Relaxed structures from a DFT study of the aqueous oxidation of the Si-Si bond of SiH2-SiH2 in the ring SiH2(SiH2)3 (a cluster model of amorphous silicon) by H2O2; 3 further explicit waters

They can include metastable forms and fragments. Learned potentials proposed many of the starting structures.

The reactants' complex (16 H, 5 O and 4 Si atoms, singlet), relaxed in B3LYP-D4 in a continuum of water:
25
pbc="F F F"
Si -0.527 0.398 1.825
Si 1.836 0.569 1.743
Si 1.649 2.751 0.837
Si -0.714 2.568 0.883
O 1.434 -0.256 -1.907
O 0.505 0.637 -1.261
O -1.857 -0.278 -2.141
O 0.981 -2.589 -0.642
O -1.789 -2.722 -0.825
H -1.151 -0.716 1.069
H -1.047 0.335 3.222
H 2.464 0.557 3.096
H 2.548 -0.437 0.913
H 2.168 3.801 1.761
H 2.274 2.981 -0.492
H -1.374 3.551 1.789
H -1.396 2.645 -0.436
H 1.317 -1.108 -1.399
H -0.375 0.343 -1.629
H -1.897 -1.176 -1.736
H -1.883 -0.43 -3.098
H 0.001 -2.687 -0.644
H 1.231 -2.563 0.295
H -2.156 -3.512 -1.253
H -2.243 -2.662 0.031

The products' complex (16 H, 5 O and 4 Si atoms, singlet), relaxed in B3LYP-D4 in a continuum of water:
25
pbc="F F F"
Si 2.982 1.367 -0.246
Si 2.537 -0.283 -1.86
Si 0.347 -0.018 -2.676
Si 1.44 1.199 1.515
O -0.752 -0.024 -1.426
O -2.143 0.925 2.43
O -0.079 1.22 0.832
O -2.01 -2.279 -0.502
O -2.953 -1.62 1.975
H 4.359 1.218 0.302
H 2.876 2.711 -0.878
H 2.685 -1.627 -1.234
H 3.506 -0.185 -2.988
H 0.257 1.254 -3.445
H -0.055 -1.131 -3.572
H 1.653 -0.067 2.27
H 1.578 2.323 2.481
H -2.728 -2.489 -1.119
H -2.89 1.503 2.21
H -0.879 1.142 1.439
H -0.519 0.47 -0.591
H -1.575 -1.477 -0.879
H -2.472 -0.001 2.279
H -2.55 -2.241 2.6
H -2.614 -1.892 1.083

An intermediate (16 H, 5 O and 4 Si atoms, singlet), relaxed in B3LYP-D4 in a continuum of water:
25
pbc="F F F"
Si 1.207 -0.031 3.486
Si -0.313 -1.773 3.018
Si 0.251 -1.385 0.772
Si 0.723 0.918 1.207
O 0.231 1.297 -0.615
O 0.356 2.71 -0.968
O -2.238 0.744 -1.467
O 1.026 0.007 -2.807
O -1.333 -0.59 -3.37
H 2.537 -0.693 3.709
H 0.925 0.687 4.774
H -0.131 -3.159 3.535
H -1.731 -1.379 3.267
H 1.564 -2.058 0.529
H -0.645 -1.796 -0.348
H 2.006 1.649 0.976
H -0.392 1.766 1.724
H -1.596 -0.201 -4.223
H 0.835 0.478 -1.943
H -0.304 -0.393 -3.215
H -1.357 0.976 -1.05
H -2.706 0.201 -0.812
H 1.576 -0.759 -2.578
H -1.814 -0.049 -2.592
H 1.322 2.832 -1.012
